Relaxed structures from a DFT study of these cases:
- cleavage on the (100) plane of Al (Fm-3m)
- the (100) surface of Al (Fm-3m); cut between atomic planes 1.99 Å apart

They can include metastable forms, forms that only their symmetry keeps from distorting, and reference structures, such as a clean host or a free molecule. Many lattices were held, and may come from another functional. Learned potentials proposed many of the starting structures, and made any amorphous part.

A slab (8 Al atoms), relaxed in r2SCAN with the first 2 atoms held:
8
Lattice="2.82 0 0 0 2.82 0 0 0 26.5" pbc="T T F"
Al 2.819 0.001 12.232
Al 1.409 1.411 14.226
Al 1.409 1.411 6.241
Al 2.819 0.001 8.244
Al 1.409 1.411 10.242
Al 2.819 0.001 16.216
Al 1.409 1.411 18.215
Al 2.819 0.001 20.217

The crystal (Al), relaxed in PBEsol with the lattice free:
{"group": "Fm-3m", "cell": {"a": 4.016}, "sites": [["Al", "4a", 0, 0, 0]]}

The crystal (Al), relaxed in RPBE with the lattice free:
{"group": "Fm-3m", "cell": {"a": 4.062}, "sites": [["Al", "4a", 0, 0, 0]]}
